Relaxed structures from a DFT study of a free-standing 3.02 nm thick (111) film of CoAl (Pm-3m); 37 atomic layers, both faces Al-terminated

They can include metastable forms, forms that only their symmetry keeps from distorting, and reference structures, such as a clean host or a free molecule. Many lattices were held, and may come from another functional.

A film (19 Al and 18 Co atoms), relaxed in PBEsol:
37
Lattice="3.9926 0 0 1.9963 3.4577 0 0 0 44.3" pbc="T T F"
Al 0 0 7.485
Co 1.996 1.153 8.37
Al 3.993 2.305 9.018
Co 0 0 9.956
Al 1.996 1.153 10.734
Co 3.993 2.305 11.561
Al 0 0 12.362
Co 1.996 1.153 13.192
Al 3.993 2.305 13.991
Co 0 0 14.817
Al 1.996 1.153 15.626
Co 3.993 2.305 16.446
Al 0 0 17.258
Co 1.996 1.153 18.075
Al 3.993 2.305 18.889
Co 0 0 19.704
Al 1.996 1.153 20.52
Co 3.993 2.305 21.334
Al 0 0 22.15
Co 1.996 1.153 22.966
Al 3.993 2.305 23.78
Co 0 0 24.596
Al 1.996 1.153 25.411
Co 3.993 2.305 26.225
Al 0 0 27.042
Co 1.996 1.153 27.854
Al 3.993 2.305 28.674
Co 0 0 29.483
Al 1.996 1.153 30.309
Co 3.993 2.305 31.108
Al 0 0 31.938
Co 1.996 1.153 32.739
Al 3.993 2.305 33.566
Co 0 0 34.344
Al 1.996 1.153 35.282
Co 3.993 2.305 35.93
Al 0 0 36.815
